Relaxed structures from a DFT study of an O dangling bond (backed by one Si) near the interface of SiO2 on Si(001) (model 2)

They can include metastable forms and reference structures, such as a clean host or a free molecule. Learned potentials proposed many of the starting structures, and made any amorphous part.

A reaction's end (H6O84Si167), relaxed in r2SCAN:
257
Lattice="12.1738 0 0 0 12.1738 0 0.0833 -0.0539 29.9199" pbc="T T T"
H 12.139 8.181 0.061
Si 9.075 6.96 0.201
Si 7.025 10.752 0.541
Si 4.107 5.243 0.664
O 7.855 7.932 0.672
Si 0.924 0.401 0.83
O 8.622 5.572 0.904
H 3.52 1.234 1.114
Si 10.055 3.002 1.086
O 3.871 6.797 1.053
Si 11.172 7.753 1.089
O 2.041 11.417 1.142
Si 4.906 1.763 1.214
Si 0.021 4.085 1.209
Si 10.904 11.633 1.272
Si 7.314 8.844 1.943
O 2.983 9.095 1.883
Si 6.139 0.056 2.212
Si 8.733 4.594 2.217
Si 1.128 2.33 2.301
Si 4.731 3.757 2.371
Si 3.541 7.645 2.409
Si 9.913 1.147 2.483
Si 12.056 6.058 2.455
Si 10.994 9.645 2.473
Si 2.511 10.559 2.454
Si 6.737 4.274 3.526
Si 5.585 7.999 3.506
Si 7.922 0.659 3.636
Si 9.029 9.184 3.624
Si 4.349 11.493 3.615
Si 2.954 3 3.682
Si 1.796 6.669 3.699
Si 10.271 5.455 3.813
Si 0.637 10.218 3.831
Si 11.64 1.808 3.876
Si 6.127 6.123 4.894
Si 3.674 1.159 4.977
Si 7.306 2.479 4.987
Si 9.636 7.343 5.043
Si 4.936 9.711 5.017
Si 8.488 10.991 5.018
Si 2.389 4.834 5.051
Si 0.045 12.103 5.13
Si 10.967 3.654 5.156
Si 1.222 8.422 5.167
Si 5.485 1.828 6.349
Si 4.289 5.476 6.308
Si 1.891 0.559 6.42
Si 9.108 3.031 6.426
Si 7.854 6.698 6.404
Si 11.499 7.882 6.431
Si 3.101 9.088 6.404
Si 6.702 10.356 6.406
Si 10.332 11.536 6.405
Si 0.613 4.267 6.485
Si 6.094 0.009 7.739
Si 4.879 3.656 7.717
Si 3.678 7.267 7.747
Si 9.736 1.19 7.763
Si 1.247 2.396 7.772
Si 8.497 4.869 7.766
Si 12.139 6.085 7.819
Si 7.277 8.526 7.768
Si 10.935 9.723 7.781
Si 2.481 10.915 7.775
Si 7.919 0.581 9.113
Si 11.582 1.774 9.12
Si 3.065 3.034 9.117
Si 6.685 4.245 9.128
Si 1.831 6.71 9.123
Si 5.463 7.913 9.134
Si 9.107 9.115 9.126
Si 0.618 10.328 9.115
Si 4.29 11.568 9.122
Si 10.316 5.457 9.157
Si 3.666 1.2 10.494
Si 7.287 2.386 10.469
Si 10.942 3.595 10.467
Si 2.44 4.87 10.459
Si 6.097 6.095 10.479
Si 9.724 7.313 10.493
Si 1.223 8.531 10.508
Si 4.869 9.753 10.493
Si 8.525 10.941 10.492
Si 12.193 12.129 10.512
Si 9.116 2.957 11.818
Si 0.599 4.246 11.791
Si 4.271 5.479 11.82
Si 6.695 10.364 11.846
Si 1.857 0.561 11.877
Si 5.483 1.788 11.87
Si 7.909 6.726 11.856
Si 11.543 7.935 11.856
Si 3.042 9.183 11.868
Si 10.361 11.499 11.873
Si 1.247 2.436 13.142
Si 8.499 4.822 13.097
Si 12.121 6.067 13.133
Si 3.685 7.333 13.145
Si 9.71 1.131 13.214
Si 4.902 3.654 13.178
Si 7.35 8.596 13.225
Si 10.977 9.717 13.326
Si 6.033 12.122 13.267
Si 2.429 10.94 13.353
Si 1.798 6.735 14.383
Si 11.597 1.79 14.453
Si 3.08 3.034 14.502
Si 6.739 4.264 14.531
Si 10.27 5.425 14.469
Si 5.515 7.955 14.516
Si 7.869 0.514 14.603
Si 9.134 9.161 14.711
Si 0.596 10.341 14.77
Si 4.266 11.496 14.754
Si 2.541 4.977 15.692
Si 10.969 3.596 15.779
Si 6.35 6.198 15.82
Si 7.398 2.441 15.856
Si 9.4 7.108 15.879
Si 12.146 0.139 16.021
Si 3.666 1.278 15.964
Si 1.154 8.344 15.98
Si 4.857 9.564 16.122
Si 8.487 10.98 16.164
O 7.865 6.648 16.442
Si 0.609 4.477 16.949
Si 4.219 6.026 17.035
Si 11.484 7.281 17.141
Si 5.563 1.983 17.201
Si 9.35 2.602 17.189
Si 10.099 0.274 17.256
Si 1.794 0.902 17.345
Si 3.207 8.218 17.296
Si 6.747 9.949 17.55
O 12.123 5.846 17.605
O 5.308 3.323 18.089
H 2.16 11.946 18.236
O 6.028 0.841 18.252
Si 1.453 2.989 18.507
O 11.333 8.069 18.549
O 9.136 3.376 18.648
Si 4.259 4.393 18.704
O 2.996 8.526 18.902
O 2.88 3.598 19.041
Si 6.02 11.601 19.022
O 9.9 10.16 19.178
O 8.831 7.843 19.444
Si 7.276 8.385 19.36
Si 10.483 11.652 19.414
O 6.251 7.112 19.499
Si 10.24 8.642 19.567
O 4.524 11.373 19.619
O 0.459 2.906 19.786
O 12.053 11.671 19.873
O 4.866 4.929 20.105
Si 8.898 3.211 20.246
O 7.056 11.694 20.271
O 7.887 1.979 20.497
Si 2.937 8.329 20.51
H 7.046 9.197 20.577
O 9.64 0.065 20.671
Si 5.375 6.358 20.657
O 2.321 0.028 20.807
Si 8.11 0.471 21.033
O 10.304 2.884 20.97
O 8.239 4.503 20.975
O 4.069 7.265 21.001
O 1.439 7.916 20.957
O 10.971 8.673 20.999
Si 3.65 11.274 20.971
Si 11.89 2.745 21.202
O 3.244 9.739 21.222
Si 0.747 12.098 21.187
Si 12.195 7.912 21.739
O 0.159 1.304 21.784
O 11.711 6.374 21.807
O 6.308 5.996 21.94
O 4.552 11.73 22.225
O 0.138 3.85 22.284
Si 7.336 4.786 22.306
O 0.655 10.972 22.317
H 7.921 0.362 22.482
O 6.582 3.409 22.74
Si 12.014 5.282 22.946
O 0.117 8.626 23.203
O 8.243 5.213 23.586
Si 12.213 10.204 23.579
O 1.156 5.787 23.715
Si 4.596 0.015 23.766
O 4.954 1.582 23.762
O 10.7 10.739 23.8
O 10.813 5.284 24.009
Si 6.113 2.644 24.092
O 3.141 11.922 24.429
Si 9.424 4.789 24.62
O 5.702 11.403 24.627
O 7.329 1.841 24.815
O 9.544 3.175 24.76
O 8.192 10.63 24.779
O 0.947 10.51 24.897
O 3.218 5.167 25.046
O 5.564 6.354 24.959
O 6.287 8.88 24.952
Si 9.711 11.088 25.034
O 5.509 3.749 25.087
O 9.656 0.53 25.24
Si 1.64 5.402 25.193
Si 6.709 10.386 25.353
Si 8.821 1.907 25.451
Si 4.733 5.079 25.522
Si 2.371 10.998 25.502
O 0.905 4.005 25.618
Si 6.017 7.598 25.882
O 3.281 9.733 25.922
O 9.207 5.485 26.068
O 1.292 6.636 26.187
O 10.29 10.169 26.233
O 2.846 2.497 26.406
H 3.205 1.658 26.705
Si 1.311 2.897 26.732
O 7.361 7.256 26.712
O 0.371 1.55 26.846
O 4.831 7.913 26.937
O 2.15 11.85 26.869
O 8.73 2.206 27.035
O 6.648 10.536 26.984
O 4.756 5.163 27.134
Si 8.281 6.051 27.271
Si 3.709 8.998 27.311
O 11.996 8.469 27.489
Si 1.082 7.416 27.591
Si 11.114 9.842 27.572
Si 0.858 0.228 27.684
O 7.331 4.839 27.78
O 12.03 11.156 27.844
O 2.403 8.297 27.954
O 5.544 2.908 28.073
O 1.163 3.66 28.134
Si 5.798 4.5 28.159
O 5.466 0.29 28.264
O 4.4 10.051 28.343
Si 5.816 10.867 28.366
O 9.338 0.13 28.482
Si 8.88 1.685 28.542
O 9.16 6.634 28.508
O 0.908 6.249 28.716
O 10.004 9.764 28.772
Si 5.878 1.662 29.043
O 1.244 0.734 29.174
O 7.476 1.705 29.337
Si 1.314 4.76 29.285
O 9.867 2.639 29.396
O 5.498 5.108 29.621
Si 9.399 11.08 29.586
O 2.877 4.72 29.757

A reaction's end (H6O84Si167), relaxed in r2SCAN:
257
Lattice="12.1738 0 0 0 12.1738 0 0.0833 -0.0539 29.9199" pbc="T T T"
H 12.14 8.19 0.061
Si 9.079 6.962 0.197
Si 7.026 10.746 0.542
Si 4.126 5.251 0.67
O 7.855 7.922 0.681
Si 0.925 0.404 0.832
O 8.638 5.565 0.889
H 3.517 1.237 1.113
Si 10.062 3 1.083
O 3.899 6.807 1.058
Si 11.175 7.757 1.088
O 2.041 11.419 1.139
Si 4.904 1.762 1.201
Si 0.028 4.084 1.202
Si 10.905 11.634 1.271
Si 7.317 8.842 1.947
O 2.989 9.099 1.882
Si 6.139 0.058 2.206
Si 8.74 4.595 2.209
Si 1.132 2.332 2.302
Si 4.739 3.754 2.368
Si 12.062 6.059 2.448
Si 3.55 7.651 2.412
Si 9.916 1.148 2.482
Si 10.996 9.647 2.473
Si 2.514 10.562 2.452
Si 6.743 4.276 3.522
Si 5.59 8.004 3.513
Si 7.923 0.661 3.631
Si 9.032 9.186 3.625
Si 4.352 11.497 3.613
Si 2.959 3.003 3.679
Si 1.801 6.671 3.694
Si 10.276 5.458 3.806
Si 0.639 10.221 3.829
Si 11.643 1.811 3.875
Si 6.131 6.123 4.893
Si 3.677 1.162 4.975
Si 7.31 2.482 4.984
Si 2.393 4.837 5.048
Si 9.641 7.344 5.041
Si 4.938 9.717 5.018
Si 8.49 10.995 5.016
Si 0.049 12.105 5.129
Si 10.969 3.657 5.153
Si 1.225 8.424 5.163
Si 5.488 1.831 6.347
Si 4.292 5.477 6.306
Si 1.894 0.562 6.418
Si 9.111 3.034 6.423
Si 7.858 6.699 6.402
Si 11.503 7.884 6.429
Si 3.103 9.091 6.403
Si 6.705 10.36 6.406
Si 10.335 11.539 6.402
Si 0.616 4.27 6.482
Si 6.097 0.013 7.738
Si 4.882 3.658 7.716
Si 3.681 7.269 7.745
Si 9.739 1.193 7.761
Si 1.249 2.398 7.77
Si 8.5 4.871 7.765
Si 12.143 6.087 7.816
Si 7.281 8.528 7.766
Si 10.938 9.725 7.778
Si 2.483 10.917 7.774
Si 7.922 0.583 9.112
Si 11.584 1.777 9.118
Si 3.067 3.036 9.115
Si 6.688 4.247 9.126
Si 1.833 6.712 9.121
Si 5.466 7.915 9.132
Si 9.109 9.117 9.124
Si 0.62 10.33 9.114
Si 4.293 11.57 9.12
Si 10.319 5.459 9.155
Si 3.667 1.202 10.492
Si 7.289 2.388 10.467
Si 10.944 3.597 10.465
Si 2.442 4.872 10.458
Si 6.099 6.097 10.477
Si 9.726 7.314 10.491
Si 1.225 8.533 10.506
Si 4.872 9.755 10.491
Si 8.527 10.943 10.49
Si 12.195 12.131 10.51
Si 9.118 2.958 11.816
Si 0.602 4.247 11.79
Si 4.274 5.481 11.818
Si 6.698 10.365 11.844
Si 1.859 0.563 11.875
Si 5.485 1.789 11.868
Si 7.911 6.727 11.853
Si 11.545 7.936 11.854
Si 3.044 9.184 11.866
Si 10.363 11.501 11.872
Si 1.248 2.438 13.141
Si 8.501 4.823 13.095
Si 12.123 6.067 13.132
Si 3.687 7.334 13.142
Si 9.711 1.132 13.213
Si 4.903 3.655 13.177
Si 7.352 8.597 13.222
Si 10.979 9.718 13.325
Si 2.43 10.941 13.35
Si 6.035 12.124 13.265
Si 1.801 6.735 14.381
Si 11.598 1.792 14.453
Si 3.082 3.035 14.501
Si 6.74 4.264 14.53
Si 10.271 5.425 14.468
Si 5.518 7.955 14.513
Si 7.87 0.515 14.602
Si 9.136 9.162 14.709
Si 0.598 10.343 14.767
Si 4.268 11.497 14.75
Si 2.542 4.978 15.692
Si 10.969 3.597 15.78
Si 6.352 6.198 15.819
Si 7.398 2.442 15.856
Si 9.402 7.109 15.876
Si 12.148 0.14 16.019
Si 3.668 1.278 15.962
Si 1.157 8.345 15.976
Si 4.859 9.565 16.118
Si 8.486 10.981 16.162
O 7.867 6.649 16.441
Si 0.609 4.479 16.95
Si 4.22 6.027 17.034
Si 11.486 7.283 17.135
Si 5.564 1.983 17.201
Si 9.349 2.602 17.191
Si 10.099 0.273 17.253
Si 1.795 0.902 17.342
Si 3.21 8.219 17.292
Si 6.745 9.951 17.549
O 12.124 5.849 17.605
O 5.306 3.322 18.09
H 2.162 11.946 18.234
O 6.031 0.843 18.255
Si 1.454 2.988 18.506
O 11.335 8.079 18.538
O 9.133 3.373 18.651
Si 4.258 4.394 18.704
O 3.003 8.532 18.898
O 2.879 3.599 19.043
Si 6.022 11.603 19.025
O 9.891 10.159 19.183
O 8.832 7.836 19.431
Si 7.277 8.382 19.355
Si 10.479 11.65 19.409
O 6.251 7.111 19.498
Si 10.238 8.639 19.559
O 4.529 11.382 19.631
O 0.458 2.897 19.784
O 12.051 11.668 19.863
O 4.865 4.928 20.105
Si 8.897 3.211 20.25
O 7.059 11.694 20.274
O 7.886 1.98 20.506
Si 2.939 8.331 20.505
H 7.055 9.194 20.573
O 9.643 0.07 20.668
Si 5.374 6.358 20.657
O 2.317 0.029 20.802
O 1.44 7.918 20.946
Si 8.114 0.47 21.036
O 10.305 2.889 20.974
O 8.237 4.501 20.981
O 4.069 7.266 20.999
O 10.967 8.66 20.992
Si 3.645 11.276 20.974
Si 11.89 2.739 21.201
O 3.245 9.739 21.222
Si 0.741 12.093 21.178
Si 12.195 7.903 21.728
O 0.153 1.296 21.782
O 11.725 6.362 21.793
O 6.306 5.997 21.941
O 4.528 11.733 22.242
O 0.148 3.84 22.284
Si 7.332 4.785 22.311
O 0.653 10.961 22.303
H 7.928 0.355 22.485
O 6.571 3.411 22.744
Si 12.018 5.274 22.938
O 0.114 8.615 23.193
O 8.235 5.207 23.594
Si 12.216 10.193 23.568
O 1.155 5.78 23.717
Si 4.599 0.015 23.78
O 4.945 1.587 23.787
O 10.708 10.738 23.8
O 10.808 5.28 23.99
Si 6.112 2.65 24.101
O 3.147 11.968 24.48
Si 9.426 4.786 24.618
O 5.711 11.398 24.621
O 7.33 1.846 24.817
O 9.547 3.173 24.762
O 8.199 10.622 24.773
O 6.288 8.876 24.935
O 0.967 10.493 24.874
O 5.551 6.353 24.954
Si 9.717 11.085 25.034
O 5.494 3.748 25.093
O 3.205 5.155 25.068
O 9.653 0.528 25.237
Si 1.624 5.395 25.2
Si 6.717 10.377 25.347
Si 8.823 1.907 25.455
Si 4.724 5.082 25.533
Si 2.373 10.986 25.512
O 0.883 3.993 25.61
H 3.091 1.784 25.886
Si 6.022 7.596 25.871
O 3.304 9.728 25.905
O 9.224 5.487 26.067
O 1.271 6.629 26.189
O 10.296 10.17 26.233
O 2.865 2.468 26.521
Si 1.317 2.896 26.733
O 7.374 7.255 26.688
O 0.376 1.553 26.84
O 4.847 7.915 26.936
O 2.123 11.803 26.881
O 8.73 2.203 27.038
O 6.657 10.519 26.977
O 4.763 5.171 27.142
Si 8.292 6.058 27.263
Si 3.723 8.998 27.303
O 12.004 8.484 27.496
Si 1.083 7.422 27.591
Si 11.114 9.853 27.579
Si 0.861 0.234 27.691
O 7.342 4.849 27.775
O 2.412 8.297 27.935
O 12.006 11.179 27.861
O 5.569 2.915 28.065
O 1.218 3.68 28.122
Si 5.812 4.505 28.161
O 5.504 0.285 28.255
O 4.408 10.053 28.335
Si 5.829 10.862 28.361
O 9.325 0.127 28.484
Si 8.877 1.685 28.547
O 9.163 6.649 28.501
O 0.915 6.258 28.722
O 9.997 9.762 28.773
Si 5.882 1.664 29.032
O 1.237 0.747 29.18
O 7.479 1.719 29.349
Si 1.332 4.771 29.286
O 9.878 2.633 29.392
O 5.514 5.11 29.624
Si 9.395 11.079 29.589
O 2.888 4.74 29.772

A reaction's end (H6O84Si167), relaxed in r2SCAN:
257
Lattice="12.1738 0 0 0 12.1738 0 0.0833 -0.0539 29.9199" pbc="T T T"
H 12.15 8.224 0.094
Si 9.1 6.98 0.209
Si 7.028 10.72 0.504
Si 4.023 5.175 0.609
O 7.861 7.934 0.68
Si 0.918 0.392 0.825
O 8.643 5.586 0.907
O 3.87 6.739 1.022
Si 10.013 3.013 1.127
Si 11.182 7.771 1.106
H 3.483 1.168 1.189
Si 12.154 4.091 1.216
O 2.032 11.406 1.157
Si 10.9 11.633 1.289
Si 4.821 1.728 1.475
Si 7.307 8.836 1.949
O 2.977 9.065 1.866
Si 6.18 0.002 2.195
Si 8.713 4.622 2.234
Si 1.09 2.33 2.299
Si 4.669 3.808 2.425
Si 3.533 7.605 2.373
Si 2.498 10.525 2.448
Si 9.905 1.143 2.498
Si 12.033 6.058 2.47
Si 10.982 9.649 2.494
Si 6.715 4.294 3.54
Si 5.566 7.984 3.493
Si 9.015 9.186 3.638
Si 4.334 11.486 3.605
Si 7.922 0.659 3.652
Si 2.893 2.991 3.714
Si 1.786 6.657 3.692
Si 10.251 5.467 3.834
Si 0.63 10.208 3.843
Si 11.626 1.807 3.893
Si 6.106 6.131 4.913
Si 3.654 1.149 4.987
Si 7.283 2.483 4.989
Si 4.931 9.702 5.01
Si 8.473 10.987 5.034
Si 2.366 4.841 5.074
Si 9.619 7.349 5.063
Si 0.036 12.096 5.138
Si 10.947 3.656 5.166
Si 1.216 8.409 5.17
Si 4.272 5.475 6.325
Si 1.874 0.551 6.434
Si 5.468 1.825 6.354
Si 9.09 3.029 6.433
Si 7.837 6.699 6.42
Si 11.49 7.879 6.441
Si 3.091 9.088 6.404
Si 6.686 10.349 6.415
Si 10.322 11.532 6.414
Si 0.59 4.267 6.501
Si 6.077 0.005 7.745
Si 4.863 3.652 7.728
Si 9.721 1.187 7.769
Si 1.233 2.393 7.782
Si 8.479 4.866 7.777
Si 12.122 6.085 7.834
Si 3.665 7.27 7.758
Si 7.26 8.524 7.784
Si 10.924 9.719 7.79
Si 2.469 10.908 7.786
Si 7.904 0.574 9.119
Si 11.567 1.771 9.128
Si 3.05 3.031 9.128
Si 6.669 4.24 9.139
Si 1.816 6.711 9.133
Si 5.448 7.91 9.149
Si 9.094 9.111 9.136
Si 0.606 10.324 9.126
Si 4.277 11.564 9.132
Si 10.299 5.453 9.168
Si 3.652 1.196 10.505
Si 7.273 2.379 10.477
Si 10.928 3.591 10.476
Si 2.427 4.869 10.469
Si 6.082 6.09 10.491
Si 9.708 7.309 10.504
Si 1.209 8.528 10.521
Si 4.856 9.751 10.506
Si 8.512 10.937 10.501
Si 12.18 12.126 10.521
Si 9.102 2.95 11.826
Si 0.586 4.242 11.8
Si 4.257 5.475 11.831
Si 1.845 0.556 11.887
Si 5.47 1.781 11.88
Si 7.894 6.721 11.867
Si 11.529 7.93 11.867
Si 3.028 9.179 11.88
Si 6.683 10.359 11.857
Si 10.349 11.494 11.882
Si 8.486 4.815 13.106
Si 12.109 6.062 13.143
Si 9.697 1.125 13.223
Si 1.236 2.432 13.15
Si 4.89 3.648 13.188
Si 3.672 7.329 13.156
Si 7.336 8.591 13.237
Si 10.964 9.712 13.337
Si 6.022 12.117 13.279
Si 2.416 10.936 13.364
Si 1.786 6.73 14.393
Si 11.586 1.782 14.46
Si 3.069 3.028 14.511
Si 6.727 4.256 14.542
Si 10.258 5.417 14.478
Si 5.501 7.951 14.528
Si 7.859 0.507 14.614
Si 9.122 9.155 14.722
Si 0.584 10.335 14.781
Si 4.255 11.489 14.765
Si 2.531 4.972 15.702
Si 10.96 3.588 15.784
Si 6.337 6.191 15.83
Si 7.39 2.435 15.866
Si 9.389 7.101 15.888
Si 12.135 0.133 16.031
Si 3.655 1.273 15.972
Si 1.143 8.338 15.991
Si 4.846 9.559 16.137
Si 8.476 10.975 16.177
O 7.853 6.641 16.447
Si 0.6 4.467 16.958
Si 4.208 6.02 17.047
Si 5.553 1.976 17.209
Si 9.345 2.596 17.198
Si 11.473 7.273 17.15
Si 10.09 0.265 17.27
Si 3.194 8.211 17.313
Si 1.784 0.892 17.353
O 12.112 5.837 17.609
Si 6.737 9.944 17.563
O 5.3 3.32 18.092
H 2.153 11.932 18.238
O 6.014 0.833 18.258
Si 1.445 2.978 18.517
O 9.142 3.38 18.649
O 11.323 8.062 18.554
Si 4.251 4.386 18.715
O 2.976 8.51 18.917
O 2.873 3.587 19.044
Si 6.01 11.596 19.036
O 9.891 10.149 19.188
O 8.822 7.832 19.445
Si 7.268 8.375 19.371
Si 10.475 11.64 19.429
O 6.238 7.107 19.506
Si 10.231 8.63 19.579
O 4.516 11.363 19.63
O 0.449 2.889 19.79
O 12.046 11.661 19.878
O 4.859 4.921 20.113
Si 8.899 3.209 20.25
O 7.049 11.693 20.279
O 7.885 1.977 20.481
Si 2.924 8.319 20.53
H 7.043 9.191 20.585
O 9.63 0.056 20.681
Si 5.367 6.349 20.67
O 2.315 0.018 20.804
Si 8.102 0.475 21.039
O 10.3 2.87 20.975
O 8.245 4.505 20.973
O 4.059 7.253 21.011
O 1.427 7.911 20.98
O 10.958 8.653 21.009
Si 3.644 11.267 20.986
Si 11.886 2.733 21.213
O 3.242 9.73 21.232
Si 0.742 12.086 21.194
O 0.151 1.289 21.789
O 11.704 6.362 21.836
Si 12.18 7.899 21.764
O 6.309 5.988 21.944
O 4.543 11.729 22.236
O 0.14 3.842 22.282
Si 7.348 4.785 22.312
O 0.657 10.952 22.314
H 7.91 0.38 22.487
O 6.611 3.399 22.739
Si 12.026 5.265 22.97
O 0.088 8.625 23.221
O 8.261 5.224 23.581
Si 12.219 10.206 23.594
O 4.943 1.598 23.735
O 1.163 5.772 23.732
Si 4.578 0.034 23.776
O 10.717 10.779 23.815
O 10.827 5.251 24.032
Si 6.1 2.65 24.088
O 3.13 11.921 24.431
Si 9.424 4.803 24.637
O 5.709 11.436 24.626
O 7.301 1.838 24.834
O 9.503 3.195 24.823
O 8.209 10.66 24.775
O 5.686 6.357 24.948
O 6.311 8.909 24.915
O 0.965 10.49 24.9
O 3.278 5.329 24.992
O 5.503 3.78 25.051
Si 9.728 11.119 25.05
Si 1.682 5.362 25.201
O 9.645 0.557 25.279
Si 6.721 10.413 25.325
Si 8.786 1.916 25.483
Si 4.765 5.127 25.488
Si 2.39 10.982 25.513
O 1.089 3.919 25.59
Si 6.077 7.627 25.855
O 3.328 9.704 25.865
O 9.213 5.533 26.07
O 1.255 6.571 26.215
O 10.301 10.2 26.248
O 7.426 7.356 26.713
O 0.466 1.547 26.822
Si 1.498 2.89 26.837
O 4.877 7.909 26.9
O 2.173 11.71 26.929
O 2.993 2.533 26.974
O 6.662 10.545 26.968
O 8.637 2.189 27.077
O 4.787 5.226 27.105
Si 8.32 6.135 27.274
Si 3.723 8.966 27.256
O 12.026 8.508 27.486
Si 1.078 7.41 27.581
Si 11.158 9.89 27.574
Si 0.932 0.258 27.673
O 5.747 2.928 27.796
O 7.351 4.963 27.833
O 2.43 8.261 27.905
O 12.028 11.218 27.875
O 0.851 3.752 28.099
Si 5.825 4.525 28.084
O 5.383 0.234 28.23
O 4.408 9.992 28.331
Si 5.803 10.814 28.334
O 9.316 0.14 28.523
O 9.212 6.689 28.517
Si 8.825 1.677 28.578
Si 5.899 1.653 28.7
O 0.886 6.317 28.778
O 10.032 9.774 28.774
O 1.264 0.738 29.199
Si 1.207 4.773 29.25
O 7.37 1.622 29.343
O 9.737 2.666 29.455
O 5.423 4.903 29.602
Si 9.418 11.069 29.592
O 2.782 4.676 29.731
H 4.967 2.102 29.849
